Relaxed surfaces of Y2V2O7 (Fd-3m)

Miller indices refer to the conventional cell with roughly a = 10.0 Å. A slab's termination, or an adsorbate's site, needn't be the most stable one. Unless it was free, the lattice is the bulk crystal's, which may come from another functional.

A (211) slab (56 O, 16 V and 16 Y atoms, net moment 16 μB), relaxed in r2SCAN+U with the first 32 atoms held:
88
Lattice="7.0724 0 0 0 17.3237 0 0 0 23.4665" pbc="T T F"
O 1.768 2.426 9.097
O 1.768 6.757 9.097
Y 1.768 0 9.465
V 5.304 0 9.465
O 5.304 6.496 9.465
V 1.768 8.662 9.465
Y 5.304 8.662 9.465
O 5.304 10.827 9.465
O 1.768 10.567 9.834
O 1.768 14.898 9.834
O 3.855 3.349 10.302
O 6.753 3.349 10.302
O 3.855 16.341 10.302
O 6.753 16.341 10.302
Y 0 5.775 10.486
Y 3.536 5.775 10.486
V 0 14.436 10.486
V 3.536 14.436 10.486
O 0.319 8.201 10.67
O 3.217 8.201 10.67
O 0.319 12.532 10.67
O 3.217 12.532 10.67
O 5.304 0.982 11.138
O 5.304 13.975 11.138
O 1.768 0.722 11.507
Y 1.768 2.887 11.507
V 5.304 2.887 11.507
O 1.768 5.053 11.507
V 1.768 11.549 11.507
Y 5.304 11.549 11.507
O 5.304 4.792 11.875
O 5.304 9.123 11.875
O 2.834 6.972 6.332
O 0.403 5.97 6.352
Y 3.681 0.16 6.559
O 3.302 2.313 6.623
O 4.899 15.594 6.563
V 3.766 8.302 6.663
O 0.521 2.734 6.761
O 5.311 7.778 7.046
O 5.27 12.334 7.066
O 1.995 16.548 7.278
Y 5.565 5.458 7.445
O 1.758 12.31 7.376
V 5.242 14.069 7.417
V 1.647 5.773 7.491
Y 1.736 14.448 7.693
O 3.233 4.791 7.91
O 5.378 3.305 7.989
O 3.328 9.3 8.053
V 3.529 2.882 8.223
V 0.064 2.762 8.291
O 0.425 9.204 8.304
Y 0.106 11.412 8.445
O 6.747 14.126 8.43
O 0.36 4.752 8.489
Y 3.477 11.638 8.519
O 3.792 13.957 8.514
O 3.901 0.846 8.569
O 6.653 0.935 8.61
O 3.115 10.614 12.361
O 0.363 10.703 12.402
Y 3.642 0.137 12.527
O 3.896 6.797 12.484
O 3.21 14.747 12.542
O 0.255 14.915 12.458
Y 7.013 17.235 12.453
O 3.96 2.345 12.667
V 7.066 8.667 12.75
V 3.6 8.785 12.68
O 6.864 2.249 12.919
O 1.841 8.244 12.983
O 6.769 6.757 13.063
Y 5.272 14.425 13.279
V 5.183 5.775 13.482
Y 2.028 6.09 13.527
V 1.706 14.804 13.555
O 5.294 16.563 13.595
O 5.531 12.324 13.694
O 1.774 3.772 13.928
O 1.734 16.539 13.906
O 4.058 8.815 14.21
V 0.229 3.246 14.31
O 6.839 9.236 14.349
Y 0.145 11.389 14.412
O 1.363 13.279 14.408
O 6.367 4.574 14.641
O 3.939 5.58 14.62

A (211) slab with CO added as an adsorbate (1 C, 57 O, 16 V and 16 Y atoms, net moment 16 μB), relaxed in r2SCAN+U with the first 28 atoms held:
90
Lattice="7.0724 0 0 0 17.3237 0 0 0 23.4665" pbc="T T F"
O 0.403 5.97 6.349
O 2.834 6.972 6.329
Y 3.681 0.16 6.556
O 3.302 2.313 6.62
O 4.899 15.594 6.56
V 3.766 8.302 6.659
O 0.521 2.734 6.758
O 5.311 7.778 7.042
O 5.27 12.334 7.063
O 1.995 16.548 7.275
Y 5.565 5.458 7.442
O 1.758 12.31 7.373
V 5.242 14.069 7.413
V 1.647 5.773 7.487
Y 1.736 14.448 7.689
O 3.233 4.791 7.907
O 5.378 3.305 7.986
O 3.328 9.3 8.049
V 3.529 2.882 8.219
V 0.064 2.762 8.288
O 0.425 9.204 8.301
Y 0.106 11.412 8.441
O 6.747 14.126 8.427
O 0.36 4.752 8.485
Y 3.477 11.638 8.516
O 3.792 13.957 8.51
O 3.901 0.846 8.566
O 6.653 0.935 8.607
O 1.712 2.425 9.11
O 1.641 6.704 9.112
Y 1.611 0.041 9.322
O 5.337 6.414 9.402
V 1.634 8.575 9.486
Y 5.413 8.662 9.542
O 5.325 10.85 9.555
V 5.328 0.219 9.803
O 1.846 10.566 9.77
O 1.779 15.012 9.799
O 3.781 3.456 10.215
O 3.228 8.29 10.33
O 6.722 16.414 10.346
Y 3.446 5.987 10.436
O 0.413 12.562 10.528
V 0.005 14.471 10.458
V 3.552 14.51 10.524
O 3.989 16.393 10.486
Y 7.011 5.729 10.665
O 0.259 8.158 10.745
O 3.214 12.561 10.661
O 6.731 3.385 10.86
V 1.795 11.484 11.245
O 5.327 13.945 11.191
O 5.432 1.137 11.29
O 1.829 0.703 11.377
Y 1.839 2.903 11.421
V 5.024 3.135 11.522
Y 5.213 11.58 11.645
O 1.82 5.17 11.75
O 5.026 5.008 11.847
O 5.293 9.268 11.974
O 3.141 10.686 12.357
O 0.419 10.774 12.367
O 3.893 7.073 12.487
O 0.341 14.972 12.465
Y 0.086 0.031 12.588
Y 3.609 0.112 12.574
O 3.802 2.446 12.643
O 3.272 14.793 12.589
V 7.065 8.798 12.814
V 3.614 8.942 12.821
O 1.838 8.407 12.983
O 6.769 6.82 13.123
Y 5.369 14.509 13.292
O 0.616 2.133 13.358
V 5.143 5.914 13.495
Y 2.021 6.288 13.645
V 1.769 14.854 13.59
O 5.357 16.649 13.6
O 5.62 12.409 13.752
O 1.841 16.607 13.919
O 5.994 4.265 14.204
O 3.985 9.078 14.362
O 6.85 9.336 14.4
Y 0.292 11.516 14.402
V 0.307 3.391 14.534
O 1.419 13.424 14.55
O 4 5.917 14.711
O 1.561 4.45 14.85
C 5.818 10.868 16.542
O 5.028 10.429 17.208

A (211) slab with CO added as an adsorbate (1 C, 57 O, 16 V and 16 Y atoms, net moment 16 μB), relaxed in r2SCAN+U with the first 28 atoms held:
90
Lattice="7.0724 0 0 0 17.3237 0 0 0 23.4665" pbc="T T F"
O 0.403 5.97 6.349
O 2.834 6.972 6.329
Y 3.681 0.16 6.556
O 3.302 2.313 6.62
O 4.899 15.594 6.56
V 3.766 8.302 6.659
O 0.521 2.734 6.758
O 5.311 7.778 7.042
O 5.27 12.334 7.063
O 1.995 16.548 7.275
Y 5.565 5.458 7.442
O 1.758 12.31 7.373
V 5.242 14.069 7.413
V 1.647 5.773 7.487
Y 1.736 14.448 7.689
O 3.233 4.791 7.907
O 5.378 3.305 7.986
O 3.328 9.3 8.049
V 3.529 2.882 8.219
V 0.064 2.762 8.288
O 0.425 9.204 8.301
Y 0.106 11.412 8.441
O 6.747 14.126 8.427
O 0.36 4.752 8.485
Y 3.477 11.638 8.516
O 3.792 13.957 8.51
O 3.901 0.846 8.566
O 6.653 0.935 8.607
O 1.712 2.425 9.11
O 1.641 6.704 9.112
Y 1.611 0.041 9.321
O 5.337 6.414 9.402
V 1.634 8.576 9.486
Y 5.413 8.662 9.542
O 5.324 10.85 9.555
V 5.328 0.219 9.802
O 1.845 10.566 9.77
O 1.779 15.012 9.799
O 3.781 3.456 10.215
O 3.228 8.29 10.33
O 6.721 16.414 10.346
Y 3.446 5.986 10.436
O 0.412 12.562 10.528
V 0.005 14.47 10.457
V 3.552 14.51 10.524
O 3.989 16.393 10.485
Y 7.011 5.729 10.665
O 0.259 8.158 10.745
O 3.214 12.561 10.661
O 6.73 3.385 10.86
V 1.795 11.484 11.246
O 5.327 13.945 11.191
O 5.432 1.137 11.29
O 1.829 0.703 11.377
Y 1.839 2.903 11.421
V 5.024 3.135 11.521
Y 5.213 11.58 11.645
O 1.82 5.17 11.749
O 5.026 5.008 11.848
O 5.294 9.267 11.973
O 3.141 10.686 12.356
O 0.419 10.775 12.369
O 3.892 7.073 12.487
O 0.34 14.972 12.465
Y 0.086 0.031 12.588
Y 3.609 0.111 12.574
O 3.802 2.445 12.643
O 3.272 14.794 12.589
V 7.065 8.798 12.814
V 3.614 8.941 12.82
O 1.839 8.408 12.984
O 6.769 6.82 13.122
Y 5.369 14.509 13.292
O 0.615 2.133 13.358
V 5.143 5.914 13.494
Y 2.021 6.288 13.644
V 1.769 14.853 13.589
O 5.357 16.65 13.6
O 5.618 12.41 13.752
O 1.841 16.606 13.918
O 5.995 4.265 14.204
O 3.988 9.076 14.36
O 6.85 9.334 14.4
Y 0.289 11.514 14.402
V 0.307 3.391 14.534
O 1.421 13.422 14.548
O 4.001 5.916 14.71
O 1.562 4.45 14.849
C 5.772 10.864 16.517
O 4.958 10.442 17.163

A (211) slab with H2O added as an adsorbate (2 H, 57 O, 16 V and 16 Y atoms, net moment 16 μB), relaxed in r2SCAN+U with the first 28 atoms held:
91
Lattice="7.0724 0 0 0 17.3237 0 0 0 23.4665" pbc="T T F"
O 0.403 5.97 6.349
O 2.834 6.972 6.329
Y 3.681 0.16 6.556
O 3.302 2.313 6.62
O 4.899 15.594 6.56
V 3.766 8.302 6.659
O 0.521 2.734 6.758
O 5.311 7.778 7.042
O 5.27 12.334 7.063
O 1.995 16.548 7.275
Y 5.565 5.458 7.442
O 1.758 12.31 7.373
V 5.242 14.069 7.413
V 1.647 5.773 7.487
Y 1.736 14.448 7.689
O 3.233 4.791 7.907
O 5.378 3.305 7.986
O 3.328 9.3 8.049
V 3.529 2.882 8.219
V 0.064 2.762 8.288
O 0.425 9.204 8.301
Y 0.106 11.412 8.441
O 6.747 14.126 8.427
O 0.36 4.752 8.485
Y 3.477 11.638 8.516
O 3.792 13.957 8.51
O 3.901 0.846 8.566
O 6.653 0.935 8.607
O 1.713 2.426 9.108
O 1.646 6.707 9.109
Y 1.611 0.039 9.32
O 5.34 6.414 9.402
V 1.638 8.582 9.484
Y 5.417 8.664 9.537
O 5.32 10.851 9.56
V 5.327 0.219 9.799
O 1.844 10.571 9.767
O 1.781 15.007 9.801
O 3.783 3.458 10.214
O 3.232 8.292 10.339
O 6.719 16.411 10.334
Y 3.448 5.978 10.426
O 0.402 12.553 10.513
V 0.005 14.472 10.454
V 3.559 14.513 10.532
O 3.991 16.39 10.484
Y 7.015 5.727 10.661
O 0.266 8.162 10.742
O 3.202 12.568 10.68
O 6.733 3.384 10.855
V 1.787 11.495 11.247
O 5.332 13.935 11.197
O 5.433 1.136 11.285
O 1.833 0.703 11.373
Y 1.842 2.9 11.418
V 5.027 3.131 11.519
O 1.824 5.168 11.745
Y 5.221 11.581 11.66
O 5.032 5.004 11.848
O 5.305 9.252 11.963
O 3.158 10.642 12.31
O 0.438 10.799 12.392
O 0.348 14.992 12.445
O 3.896 7.063 12.476
Y 0.085 0.036 12.583
Y 3.613 0.102 12.577
O 3.808 2.445 12.642
O 3.288 14.797 12.604
V 7.066 8.783 12.81
V 3.62 8.919 12.779
O 1.841 8.401 12.974
O 6.776 6.812 13.117
Y 5.397 14.499 13.304
O 0.614 2.14 13.351
V 5.151 5.903 13.495
Y 2.023 6.28 13.64
V 1.768 14.871 13.582
O 5.364 16.65 13.6
O 5.576 12.397 13.785
O 1.841 16.627 13.909
O 6.001 4.269 14.212
O 3.964 9.08 14.347
O 6.811 9.325 14.382
Y 0.309 11.472 14.438
V 0.313 3.388 14.536
O 1.354 13.471 14.539
O 4.004 5.918 14.705
O 1.574 4.442 14.841
H 2.997 10.208 15.115
H 2.996 11.748 15.254
O 2.444 10.974 15.423

A (211) slab (56 O, 16 V and 16 Y atoms, net moment 16 μB), relaxed in r2SCAN+U with the first 28 atoms held:
88
Lattice="7.0724 0 0 0 17.3237 0 0 0 23.4665" pbc="T T F"
O 0.403 5.97 6.349
O 2.834 6.972 6.329
Y 3.681 0.16 6.556
O 3.302 2.313 6.62
O 4.899 15.594 6.56
V 3.766 8.302 6.659
O 0.521 2.734 6.758
O 5.311 7.778 7.042
O 5.27 12.334 7.063
O 1.995 16.548 7.275
Y 5.565 5.458 7.442
O 1.758 12.31 7.373
V 5.242 14.069 7.413
V 1.647 5.773 7.487
Y 1.736 14.448 7.689
O 3.233 4.791 7.907
O 5.378 3.305 7.986
O 3.328 9.3 8.049
V 3.529 2.882 8.219
V 0.064 2.762 8.288
O 0.425 9.204 8.301
Y 0.106 11.412 8.441
O 6.747 14.126 8.427
O 0.36 4.752 8.485
Y 3.477 11.638 8.516
O 3.792 13.957 8.51
O 3.901 0.846 8.566
O 6.653 0.935 8.607
O 1.712 2.426 9.11
O 1.639 6.703 9.113
Y 1.611 0.041 9.321
O 5.333 6.414 9.402
V 1.628 8.573 9.488
Y 5.409 8.662 9.544
O 5.326 10.851 9.559
V 5.328 0.219 9.802
O 1.846 10.566 9.768
O 1.78 15.013 9.799
O 3.779 3.457 10.216
O 3.223 8.29 10.333
O 6.722 16.414 10.346
Y 3.443 5.985 10.439
O 0.423 12.569 10.529
V 0.005 14.471 10.459
V 3.555 14.511 10.523
O 3.991 16.391 10.484
Y 7.008 5.728 10.662
O 0.252 8.156 10.747
O 3.221 12.558 10.656
O 6.728 3.384 10.857
V 1.799 11.486 11.24
O 5.329 13.941 11.194
O 5.431 1.137 11.289
O 1.83 0.702 11.377
Y 1.836 2.903 11.423
V 5.023 3.135 11.521
Y 5.2 11.577 11.651
O 5.026 5.008 11.848
O 1.814 5.17 11.751
O 5.284 9.265 11.974
O 3.13 10.692 12.365
O 0.411 10.774 12.358
O 3.882 7.067 12.489
O 0.34 14.97 12.466
Y 0.087 0.029 12.588
Y 3.61 0.109 12.574
O 3.802 2.444 12.643
O 3.275 14.792 12.587
V 7.05 8.794 12.823
V 3.602 8.934 12.819
O 1.825 8.404 12.985
O 6.758 6.825 13.136
Y 5.37 14.505 13.296
O 0.608 2.131 13.356
V 5.135 5.911 13.498
Y 2.011 6.285 13.65
V 1.771 14.85 13.587
O 5.358 16.647 13.599
O 5.63 12.406 13.759
O 1.842 16.604 13.917
O 5.99 4.264 14.205
O 3.975 9.058 14.355
O 6.843 9.359 14.403
Y 0.306 11.505 14.364
V 0.3 3.386 14.536
O 1.429 13.413 14.538
O 3.99 5.908 14.711
O 1.557 4.442 14.847
